Relaxed structures: AgGaCl4

In AgGaCl4, every Ag atom was replaced by Li or Cu. Each began in the structure of AgGaCl4, and the atoms and the lattice relaxed within its symmetry.

AgGaCl4 (I-4), relaxed in PBEsol (VASP) (doubtful: two programs disagree under PBEsol):
{"group": "I-4", "cell": {"a": 5.744, "c": 10.26}, "sites": [["Ag", "2a", 0, 0, 0], ["Cl", "8g", 0.2058, 0.2622, 0.6294], ["Ga", "2d", 0, 0.5, 0.75]]}

AgGaCl4 (I-4), relaxed in r2SCAN (VASP) (doubtful: two programs disagree under PBEsol):
{"group": "I-4", "cell": {"a": 5.744, "c": 10.374}, "sites": [["Ag", "2a", 0, 0, 0], ["Cl", "8g", 0.201, 0.2577, 0.631], ["Ga", "2d", 0, 0.5, 0.75]]}

AgGaCl4 (I-4), relaxed in LDA (GPAW) (doubtful: it relaxed to a cell whose proportions differ from the given one's by over 8%):
{"group": "I-4", "cell": {"a": 5.373, "c": 10.205}, "sites": [["Ag", "2a", 0, 0, 0], ["Cl", "8g", 0.21, 0.2346, 0.6294], ["Ga", "2d", 0, 0.5, 0.75]]}

AgGaCl4 (I-4), relaxed in BEEF-vdW (VASP) (doubtful: it relaxed to a cell whose proportions differ from the given one's by over 8%):
{"group": "I-4", "cell": {"a": 5.855, "c": 10.881}, "sites": [["Ag", "2a", 0, 0, 0], ["Cl", "8g", 0.2005, 0.2608, 0.6344], ["Ga", "2d", 0, 0.5, 0.75]]}

AgGaCl4 (I-4), relaxed in HSEsol (VASP):
{"group": "I-4", "cell": {"a": 5.798, "c": 10.283}, "sites": [["Ag", "2a", 0, 0, 0], ["Cl", "8g", 0.203, 0.267, 0.6302], ["Ga", "2d", 0, 0.5, 0.75]]}

AgGaCl4 (I-4), relaxed in vdW-DF (SIESTA) (doubtful: it relaxed to a cell whose proportions differ from the given one's by over 8%):
{"group": "I-4", "cell": {"a": 5.744, "c": 11.054}, "sites": [["Ag", "2a", 0, 0, 0], ["Cl", "8g", 0.203, 0.2441, 0.635], ["Ga", "2d", 0, 0.5, 0.75]]}

LiGaCl4 (I-4), relaxed in PBEsol (VASP) (doubtful: two programs disagree under PBEsol):
{"group": "I-4", "cell": {"a": 5.759, "c": 9.817}, "sites": [["Cl", "8g", 0.22, 0.7233, 0.8757], ["Ga", "2d", 0, 0.5, 0.75], ["Li", "2a", 0, 0, 0]]}

LiGaCl4 (I-4), relaxed in BEEF-vdW (VASP) (doubtful: it relaxed to a cell whose proportions differ from the given one's by over 8%):
{"group": "I-4", "cell": {"a": 5.702, "c": 10.373}, "sites": [["Cl", "8g", 0.222, 0.7293, 0.8721], ["Ga", "2d", 0, 0.5, 0.75], ["Li", "2a", 0, 0, 0]]}

LiGaCl4 (I-4), relaxed in HSEsol (VASP):
{"group": "I-4", "cell": {"a": 5.733, "c": 9.856}, "sites": [["Cl", "8g", 0.2179, 0.724, 0.8748], ["Ga", "2d", 0, 0.5, 0.75], ["Li", "2a", 0, 0, 0]]}

LiGaCl4 (I-4), relaxed in vdW-DF (SIESTA) (doubtful: it relaxed to a cell whose proportions differ from the given one's by over 8%):
{"group": "I-4", "cell": {"a": 5.609, "c": 10.643}, "sites": [["Cl", "8g", 0.2286, 0.2603, 0.6282], ["Ga", "2d", 0, 0.5, 0.75], ["Li", "2a", 0, 0, 0]]}

CuGaCl4 (I-4), relaxed in PBEsol (VASP) (doubtful: two programs disagree under PBEsol):
{"group": "I-4", "cell": {"a": 5.475, "c": 9.991}, "sites": [["Cl", "8g", 0.2302, 0.7371, 0.8748], ["Cu", "2a", 0, 0, 0], ["Ga", "2d", 0, 0.5, 0.75]]}

CuGaCl4 (I-4), relaxed in LDA (GPAW) (doubtful: it relaxed to a cell whose proportions differ from the given one's by over 8%):
{"group": "I-4", "cell": {"a": 5.11, "c": 10.067}, "sites": [["Cl", "8g", 0.2408, 0.2416, 0.6246], ["Cu", "2a", 0, 0, 0], ["Ga", "2d", 0, 0.5, 0.75]]}

CuGaCl4 (I-4), relaxed in BEEF-vdW (VASP):
{"group": "I-4", "cell": {"a": 5.603, "c": 10.433}, "sites": [["Cl", "8g", 0.2283, 0.7329, 0.872], ["Cu", "2a", 0, 0, 0], ["Ga", "2d", 0, 0.5, 0.75]]}

CuGaCl4 (I-4), relaxed in HSEsol (VASP):
{"group": "I-4", "cell": {"a": 5.502, "c": 9.988}, "sites": [["Cl", "8g", 0.2285, 0.7327, 0.8736], ["Cu", "2a", 0, 0, 0], ["Ga", "2d", 0, 0.5, 0.75]]}

CuGaCl4 (I-4), relaxed in vdW-DF (SIESTA) (doubtful: it relaxed to a cell whose proportions differ from the given one's by over 8%):
{"group": "I-4", "cell": {"a": 5.516, "c": 10.676}, "sites": [["Cl", "8g", 0.2322, 0.2541, 0.6282], ["Cu", "2a", 0, 0, 0], ["Ga", "2d", 0, 0.5, 0.75]]}
